Relaxed structures: Fm-3m Pt(111) on P63/mmc Co(0001)

7 cells of Pt(111) on 9 of Co(0001), with [3-1-2] along [11-20]; the film is strained by +0.5% and +0.5% in the plane and −0.5% along its normal. The learned potential PET-MAD placed the film on the substrate, for up to three pairs of terminations. DFT then relaxed up to 6 Å on each side of the interface, with the rest of the substrate held and the rest of the film rigid, and the same atoms of each slab alone.

The interface (Co54Pt42), relaxed in r2SCAN+rVV10:
96
Lattice="7.3988 0 0 -3.6994 6.4075 0 0 0 38.4" pbc="T T F"
Co 0 1.424 7.428
Co 2.466 1.424 7.428
Co 4.933 1.424 7.428
Co -1.233 3.56 7.428
Co 1.233 3.56 7.428
Co 3.699 3.56 7.428
Co -2.466 5.696 7.428
Co 0 5.696 7.428
Co 2.466 5.696 7.428
Co 1.233 0.712 9.43
Co 3.699 0.712 9.43
Co 6.166 0.712 9.43
Co 0 2.848 9.43
Co 2.466 2.848 9.43
Co 4.933 2.848 9.43
Co -1.233 4.984 9.43
Co 1.233 4.984 9.43
Co 3.699 4.984 9.43
Co 0 1.424 11.431
Co 2.466 1.424 11.431
Co 4.933 1.424 11.431
Co -1.233 3.56 11.431
Co 1.233 3.56 11.431
Co 3.699 3.56 11.431
Co -2.466 5.696 11.431
Co 0 5.696 11.431
Co 2.466 5.696 11.431
Co 1.243 0.7 13.401
Co 3.696 0.709 13.399
Co 6.161 0.709 13.39
Co 0.012 2.841 13.392
Co 2.475 2.84 13.405
Co 4.941 2.856 13.393
Co -1.224 4.987 13.4
Co 1.231 4.983 13.405
Co 3.707 4.984 13.404
Co 0.001 1.391 15.412
Co 4.902 1.447 15.416
Co -1.192 3.575 15.427
Co 2.436 1.421 15.494
Co 1.254 3.571 15.464
Co 3.696 3.561 15.477
Co -2.448 5.663 15.494
Co 0.012 5.721 15.494
Co 2.472 5.684 15.456
Co 6.075 0.734 17.309
Co 0.083 2.752 17.33
Co 5.014 2.929 17.348
Co 1.155 0.618 17.464
Co 3.668 0.808 17.475
Co 2.492 2.856 17.5
Co -1.129 4.963 17.503
Co 1.25 4.988 17.471
Co 3.666 4.975 17.485
Pt 4.454 2.328 19.638
Pt -0.354 3.368 19.636
Pt 0.257 6.018 19.647
Pt 6.669 0.59 19.65
Pt 1.87 1.536 19.657
Pt 2.378 4.248 19.653
Pt -2.407 5.185 19.661
Pt 5.027 0.87 21.936
Pt 0.264 1.814 21.938
Pt -1.873 3.625 21.944
Pt 2.907 2.719 21.968
Pt 0.788 4.537 21.957
Pt 3.429 5.46 21.969
Pt -1.324 6.379 21.953
Pt 0.793 0.282 24.214
Pt 3.444 1.185 24.212
Pt 6.077 2.104 24.205
Pt 1.321 3.017 24.22
Pt 3.963 3.938 24.225
Pt -0.799 4.848 24.21
Pt 1.845 5.763 24.218
Pt 6.61 0.58 26.456
Pt 1.854 1.495 26.456
Pt 4.496 2.41 26.456
Pt -0.26 3.326 26.456
Pt 2.382 4.241 26.456
Pt -2.374 5.157 26.456
Pt 0.269 6.072 26.456
Pt 5.025 0.885 28.692
Pt 0.269 1.8 28.692
Pt 2.911 2.716 28.692
Pt -1.845 3.631 28.692
Pt 0.797 4.546 28.692
Pt 3.44 5.462 28.692
Pt -1.317 6.377 28.692
Pt 0.794 0.276 30.967
Pt 3.436 1.191 30.967
Pt 6.079 2.106 30.967
Pt 1.323 3.022 30.967
Pt 3.965 3.937 30.967
Pt -0.791 4.852 30.967
Pt 1.851 5.768 30.967

The strained slab of Fm-3m Pt(111) alone (Pt42), relaxed in r2SCAN+rVV10:
42
Lattice="7.3988 0 0 -3.6994 6.4075 0 0 0 25.6" pbc="T T F"
Pt 6.601 0.582 7.172
Pt 1.845 1.498 7.171
Pt 4.486 2.413 7.172
Pt -0.269 3.33 7.171
Pt 2.373 4.244 7.172
Pt -2.383 5.159 7.172
Pt 0.259 6.075 7.171
Pt 5.02 0.883 9.447
Pt 0.264 1.798 9.447
Pt 2.906 2.713 9.448
Pt -1.85 3.629 9.447
Pt 0.792 4.544 9.448
Pt 3.435 5.46 9.447
Pt -1.322 6.375 9.448
Pt 0.796 0.272 11.683
Pt 3.438 1.186 11.683
Pt 6.08 2.102 11.682
Pt 1.323 3.018 11.683
Pt 3.966 3.932 11.683
Pt -0.79 4.848 11.683
Pt 1.853 5.763 11.683
Pt 6.612 0.576 13.917
Pt 1.856 1.492 13.917
Pt 4.498 2.407 13.917
Pt -0.258 3.322 13.917
Pt 2.385 4.238 13.917
Pt -2.372 5.153 13.917
Pt 0.271 6.069 13.917
Pt 5.027 0.882 16.153
Pt 0.271 1.797 16.153
Pt 2.913 2.712 16.153
Pt -1.843 3.628 16.153
Pt 0.799 4.543 16.153
Pt 3.442 5.458 16.153
Pt -1.315 6.374 16.153
Pt 0.796 0.272 18.429
Pt 3.439 1.187 18.429
Pt 6.081 2.103 18.429
Pt 1.325 3.018 18.429
Pt 3.967 3.934 18.429
Pt -0.789 4.849 18.429
Pt 1.853 5.764 18.429
